Relaxed structures from a DFT study of the reaction O-AlMe(OiPr)* → O-AlHMe* + Me2C=O (β-hydride elimination; following O-H* + AlMe2(OiPr) → O-AlMe(OiPr)* + CH4; the grafted Al is bonded to one O and one OH of the surface) on α-cristobalite SiO2(101) with 4.9 single silanols per nm²

They can include metastable forms and reference structures, such as a clean host or a free molecule. Learned potentials proposed many of the starting structures, and made any amorphous part.

A slab (AlCH19O64Si32), relaxed in r2SCAN+rVV10 with the first 40 atoms held:
117
Lattice="12.8567 0 0 -2.0524 12.6918 0 0 0 25" pbc="T T F"
H 7.08 2.814 6
H 3.353 5.987 6
H -0.375 9.16 6
H 8.755 12.333 6
H 1.73 0.184 6.474
H 10.859 3.357 6.474
H 7.132 6.53 6.474
H 3.405 9.703 6.474
O 5.86 1.102 7.332
O 2.133 4.275 7.332
O 11.262 7.448 7.332
O 7.535 10.621 7.332
Si 6.589 2.542 7.355
Si 2.862 5.715 7.355
Si -0.866 8.888 7.355
Si 8.264 12.061 7.355
Si 2.254 0.294 7.843
O 9.266 0.518 7.774
Si 11.383 3.467 7.843
O 5.539 3.691 7.774
Si 7.656 6.64 7.843
O 1.812 6.864 7.774
Si 3.929 9.813 7.843
O 10.942 10.037 7.774
O 0 2.816 7.898
O 9.129 5.989 7.898
O 5.402 9.162 7.898
O 1.675 12.335 7.898
Si 5.232 0.017 8.345
O 2.383 1.84 8.29
Si 1.505 3.19 8.345
O 11.512 5.013 8.29
Si 10.634 6.363 8.345
O 7.785 8.186 8.29
Si 6.907 9.536 8.345
O 4.058 11.358 8.29
O 7.806 2.577 8.414
O 4.078 5.75 8.414
O 0.351 8.923 8.414
O 9.48 12.096 8.414
Si 9.106 1.719 8.855
O 10.407 2.674 8.866
Si 5.378 4.894 8.854
O 6.681 5.849 8.863
Si 1.649 8.063 8.851
O 2.952 9.02 8.863
Si 10.781 11.237 8.856
O -0.777 12.197 8.862
O 5.225 0.673 9.819
O 1.52 3.825 9.827
O 10.649 7.005 9.823
O 6.934 10.189 9.819
O 1.456 7.462 10.336
O 8.915 1.15 10.362
O 5.197 4.345 10.363
O 10.602 10.656 10.353
O 9.2 5.344 11.248
O 5.461 8.52 11.208
O 1.694 11.73 11.244
Si 4.526 0.45 11.254
O 0.043 2.188 11.256
Si 0.84 3.6 11.268
Si 9.978 6.767 11.265
Si 6.259 9.926 11.251
O 3.554 1.681 11.614
O -0.172 4.82 11.585
O 8.954 7.974 11.592
O 5.227 11.13 11.588
Si 9.389 1.361 11.898
Si 5.656 4.565 11.903
Si 1.922 7.713 11.868
Si 11.075 10.871 11.892
O 3.396 7.103 12.128
O 10.854 0.758 12.166
O 7.124 3.954 12.164
O 2.052 9.282 12.185
O -0.318 10.266 12.166
O -1.683 12.443 12.247
O 9.478 2.921 12.287
O 5.778 6.132 12.289
O 5.731 0.47 12.352
Si 12.409 1.131 12.391
O 1.986 3.628 12.407
Si 8.674 4.318 12.395
O 11.135 6.8 12.394
Si 4.934 7.503 12.364
O 7.404 9.957 12.39
Si 1.235 10.667 12.405
Si -0.395 5.938 12.739
Si 8.734 9.096 12.743
Si 4.987 12.298 12.665
O 8.327 0.549 12.837
Si 3.323 2.793 12.78
O 4.594 3.794 12.842
O 0.873 6.937 12.827
O 10 10.094 12.827
O 5.151 8.255 13.802
O 1.587 11.285 13.822
O -0.208 1.794 13.858
O 8.918 5.006 13.852
O 4.552 11.523 14.098
H 0.693 1.733 14.205
O 2.99 2.113 14.207
H 9.826 4.964 14.185
O -0.747 5.215 14.156
H 6.034 8.16 14.186
O 8.378 8.378 14.159
H 4.921 10.633 14.227
H 8.761 7.51 14.331
H -0.315 4.378 14.353
H 3.651 1.531 14.632
Al 2.793 11.668 15.014
H 4.791 0.553 15.321
H 3.263 9.358 15.997
C 3.062 10.35 16.414
H 2.171 10.248 17.039
H 3.891 10.599 17.082

A slab (AlCH19O64Si32), relaxed in r2SCAN+rVV10 with the first 40 atoms held:
117
Lattice="12.8567 0 0 -2.0524 12.6918 0 0 0 25" pbc="T T F"
H 7.08 2.814 6
H 3.353 5.987 6
H -0.375 9.16 6
H 8.755 12.333 6
H 1.73 0.184 6.474
H 10.859 3.357 6.474
H 7.132 6.53 6.474
H 3.405 9.703 6.474
O 5.86 1.102 7.332
O 2.133 4.275 7.332
O 11.262 7.448 7.332
O 7.535 10.621 7.332
Si 6.589 2.542 7.355
Si 2.862 5.715 7.355
Si -0.866 8.888 7.355
Si 8.264 12.061 7.355
Si 2.254 0.294 7.843
O 9.266 0.518 7.774
Si 11.383 3.467 7.843
O 5.539 3.691 7.774
Si 7.656 6.64 7.843
O 1.812 6.864 7.774
Si 3.929 9.813 7.843
O 10.942 10.037 7.774
O 0 2.816 7.898
O 9.129 5.989 7.898
O 5.402 9.162 7.898
O 1.675 12.335 7.898
Si 5.232 0.017 8.345
O 2.383 1.84 8.29
Si 1.505 3.19 8.345
O 11.512 5.013 8.29
Si 10.634 6.363 8.345
O 7.785 8.186 8.29
Si 6.907 9.536 8.345
O 4.058 11.358 8.29
O 7.806 2.577 8.414
O 4.078 5.75 8.414
O 0.351 8.923 8.414
O 9.48 12.096 8.414
Si 9.106 1.719 8.855
O 10.407 2.674 8.866
Si 5.378 4.894 8.854
O 6.681 5.849 8.863
Si 1.649 8.063 8.852
O 2.952 9.02 8.863
Si 10.782 11.237 8.856
O -0.777 12.197 8.862
O 5.224 0.673 9.819
O 1.52 3.83 9.824
O 10.65 7.006 9.823
O 6.93 10.189 9.82
O 1.457 7.46 10.336
O 8.919 1.148 10.361
O 5.196 4.341 10.361
O 10.605 10.656 10.353
O 9.193 5.352 11.249
O 5.459 8.524 11.215
Si 4.527 0.452 11.256
O 0.046 2.19 11.251
Si 0.839 3.604 11.264
Si 9.976 6.771 11.265
Si 6.257 9.93 11.254
O 1.697 11.732 11.251
O 3.552 1.682 11.614
O -0.176 4.822 11.581
O 8.957 7.982 11.591
O 5.228 11.136 11.595
Si 9.393 1.366 11.897
Si 5.656 4.562 11.9
Si 1.924 7.711 11.868
Si 11.077 10.874 11.892
O 3.397 7.101 12.131
O 10.858 0.763 12.17
O 7.124 3.95 12.162
O 2.052 9.28 12.183
O -0.317 10.268 12.17
O -1.679 12.446 12.244
O 9.483 2.927 12.279
O 5.78 6.129 12.281
O 5.733 0.478 12.352
Si 12.414 1.135 12.389
O 1.987 3.636 12.401
Si 8.673 4.32 12.393
O 11.133 6.8 12.395
Si 4.935 7.5 12.368
O 7.405 9.962 12.391
Si 1.239 10.665 12.409
Si -0.397 5.938 12.737
Si 8.735 9.102 12.743
Si 4.989 12.307 12.667
O 8.331 0.558 12.837
Si 3.32 2.797 12.778
O 4.595 3.793 12.842
O 0.872 6.936 12.826
O 10.001 10.101 12.829
O 5.157 8.238 13.811
O 1.593 11.277 13.828
O -0.197 1.8 13.855
O 8.916 5.002 13.853
O 4.556 11.545 14.107
H 0.709 1.747 14.194
O 2.976 2.12 14.204
H 9.824 4.96 14.185
O -0.747 5.212 14.153
H 6.044 8.149 14.185
O 8.378 8.383 14.159
H -0.323 4.369 14.344
H 8.771 7.523 14.338
H 4.94 10.666 14.257
H 3.635 1.538 14.634
Al 2.79 11.682 15.019
H 4.776 0.57 15.309
H 3.412 9.425 16.061
C 3.078 10.396 16.445
H 2.157 10.205 17.003
H 3.824 10.735 17.17

A slab (AlCH19O64Si32), relaxed in r2SCAN+rVV10 with the first 40 atoms held:
117
Lattice="12.8567 0 0 -2.0524 12.6918 0 0 0 25" pbc="T T F"
H 7.08 2.814 6
H 3.353 5.987 6
H -0.375 9.16 6
H 8.755 12.333 6
H 1.73 0.184 6.474
H 10.859 3.357 6.474
H 7.132 6.53 6.474
H 3.405 9.703 6.474
O 5.86 1.102 7.332
O 2.133 4.275 7.332
O 11.262 7.448 7.332
O 7.535 10.621 7.332
Si 6.589 2.542 7.355
Si 2.862 5.715 7.355
Si -0.866 8.888 7.355
Si 8.264 12.061 7.355
Si 2.254 0.294 7.843
O 9.266 0.518 7.774
Si 11.383 3.467 7.843
O 5.539 3.691 7.774
Si 7.656 6.64 7.843
O 1.812 6.864 7.774
Si 3.929 9.813 7.843
O 10.942 10.037 7.774
O 0 2.816 7.898
O 9.129 5.989 7.898
O 5.402 9.162 7.898
O 1.675 12.335 7.898
Si 5.232 0.017 8.345
O 2.383 1.84 8.29
Si 1.505 3.19 8.345
O 11.512 5.013 8.29
Si 10.634 6.363 8.345
O 7.785 8.186 8.29
Si 6.907 9.536 8.345
O 4.058 11.358 8.29
O 7.806 2.577 8.414
O 4.078 5.75 8.414
O 0.351 8.923 8.414
O 9.48 12.096 8.414
Si 9.106 1.719 8.854
O 10.407 2.674 8.865
Si 5.379 4.894 8.854
O 6.68 5.85 8.863
Si 1.65 8.064 8.851
O 2.953 9.02 8.863
Si 10.782 11.237 8.855
O -0.777 12.197 8.862
O 5.225 0.675 9.818
O 1.517 3.829 9.825
O 10.646 7.006 9.823
O 6.929 10.191 9.819
O 1.461 7.464 10.337
O 10.605 10.651 10.35
O 8.922 1.141 10.358
O 5.199 4.338 10.36
O 5.457 8.531 11.219
O 1.693 11.739 11.245
Si 4.524 0.458 11.252
O 0.035 2.204 11.262
Si 0.836 3.613 11.268
O 9.184 5.364 11.257
Si 9.972 6.78 11.267
Si 6.255 9.936 11.254
O 3.551 1.689 11.608
O -0.169 4.839 11.583
O 8.958 7.995 11.594
O 5.225 11.143 11.592
Si 9.396 1.367 11.893
Si 5.657 4.563 11.9
Si 1.927 7.721 11.868
Si 11.08 10.878 11.886
O 3.397 7.108 12.137
O 10.857 0.76 12.175
O 7.124 3.95 12.17
O 2.058 9.291 12.179
O -0.316 10.269 12.166
O -1.674 12.453 12.222
O 9.486 2.93 12.26
O 5.78 6.131 12.272
O 5.728 0.482 12.352
Si 12.413 1.136 12.391
O 1.986 3.64 12.404
Si 8.674 4.32 12.396
O 11.13 6.81 12.395
Si 4.937 7.502 12.369
O 7.402 9.973 12.391
Si 1.238 10.673 12.404
Si -0.396 5.955 12.739
Si 8.735 9.118 12.743
Si 4.987 12.315 12.664
O 8.328 0.566 12.834
Si 3.32 2.8 12.776
O 4.593 3.798 12.841
O 0.872 6.953 12.828
O 10.002 10.115 12.828
O 5.165 8.232 13.815
O 1.59 11.289 13.822
O -0.192 1.778 13.864
O 8.925 4.983 13.861
O 4.554 11.556 14.106
H 0.716 1.732 14.195
O 2.981 2.117 14.2
H 9.836 4.948 14.184
O -0.75 5.237 14.157
H 6.055 8.147 14.183
O 8.372 8.41 14.164
H 4.951 10.685 14.271
H -0.273 4.436 14.395
H 8.814 7.585 14.388
H 3.641 1.536 14.629
Al 2.789 11.685 15.014
H 4.769 0.571 15.318
H 3.318 9.389 16.002
C 3.08 10.374 16.418
H 2.187 10.241 17.035
H 3.894 10.649 17.096

A slab (AlCH19O64Si32), relaxed in r2SCAN+rVV10 with the first 40 atoms held:
117
Lattice="12.8567 0 0 -2.0524 12.6918 0 0 0 25" pbc="T T F"
H 7.08 2.814 6
H 3.353 5.987 6
H -0.375 9.16 6
H 8.755 12.333 6
H 1.73 0.184 6.474
H 10.859 3.357 6.474
H 7.132 6.53 6.474
H 3.405 9.703 6.474
O 5.86 1.102 7.332
O 2.133 4.275 7.332
O 11.262 7.448 7.332
O 7.535 10.621 7.332
Si 6.589 2.542 7.355
Si 2.862 5.715 7.355
Si -0.866 8.888 7.355
Si 8.264 12.061 7.355
Si 2.254 0.294 7.843
O 9.266 0.518 7.774
Si 11.383 3.467 7.843
O 5.539 3.691 7.774
Si 7.656 6.64 7.843
O 1.812 6.864 7.774
Si 3.929 9.813 7.843
O 10.942 10.037 7.774
O 0 2.816 7.898
O 9.129 5.989 7.898
O 5.402 9.162 7.898
O 1.675 12.335 7.898
Si 5.232 0.017 8.345
O 2.383 1.84 8.29
Si 1.505 3.19 8.345
O 11.512 5.013 8.29
Si 10.634 6.363 8.345
O 7.785 8.186 8.29
Si 6.907 9.536 8.345
O 4.058 11.358 8.29
O 7.806 2.577 8.414
O 4.078 5.75 8.414
O 0.351 8.923 8.414
O 9.48 12.096 8.414
Si 9.103 1.719 8.848
Si 5.38 4.895 8.847
O 10.408 2.672 8.864
O 6.681 5.848 8.866
Si 1.649 8.069 8.866
O 2.958 9.014 8.862
Si 10.773 11.236 8.85
O -0.776 12.189 8.866
O 5.29 0.64 9.83
O 10.671 7.004 9.823
O 6.919 10.173 9.825
O 1.549 3.783 9.851
O 8.88 1.146 10.338
O 5.197 4.317 10.348
O 10.516 10.657 10.333
O 1.455 7.556 10.389
O 0.052 2.119 11.243
O 9.245 5.302 11.213
O 1.813 11.578 11.174
Si 4.632 0.302 11.258
Si 0.88 3.504 11.291
Si 10.015 6.728 11.265
O 5.511 8.485 11.258
Si 6.279 9.913 11.279
O 3.569 1.494 11.583
O 8.981 7.911 11.622
O 5.253 11.105 11.643
O -0.089 4.737 11.654
Si 9.392 1.331 11.861
Si 5.7 4.523 11.871
Si 1.92 7.737 11.938
Si 11.051 10.82 11.851
O 10.847 0.665 12.034
O -0.331 10.191 11.958
O 7.171 3.921 12.118
O 3.399 7.121 12.135
O 9.551 2.893 12.25
O 5.755 6.071 12.297
O -1.68 12.379 12.265
O 5.756 0.353 12.416
Si 12.377 1.056 12.356
O 2.045 3.431 12.435
Si 8.727 4.274 12.359
O 11.178 6.725 12.387
Si 4.947 7.471 12.395
O 2.003 9.275 12.428
O 7.458 9.929 12.382
Si 1.163 10.665 12.369
Si 3.428 2.654 12.674
O 8.337 0.593 12.829
O 4.66 3.677 12.8
Si -0.359 5.876 12.774
Si 8.757 9.048 12.758
O 10.044 10.023 12.837
Si 5.061 12.233 12.797
O 0.898 6.883 12.864
O 1.219 11.521 13.708
O 12.572 1.75 13.812
O 8.942 4.963 13.82
O 5.134 8.145 13.862
O 3.397 1.851 14.159
H 9.843 4.925 14.17
O -0.72 5.154 14.19
H 6.04 8.242 14.185
O 8.395 8.339 14.178
H -0.377 4.264 14.331
H 8.734 7.451 14.33
O 4.963 11.58 14.269
H 0.266 1.233 14.435
H 4.548 10.717 14.357
H 4.012 2.221 14.807
Al 2.932 0.044 14.893
H 1.357 0.258 15.12
H 5.197 0.132 16.088
C 4.15 0.11 16.408
H 1.989 11.912 17.036
H 3.982 0.966 17.071
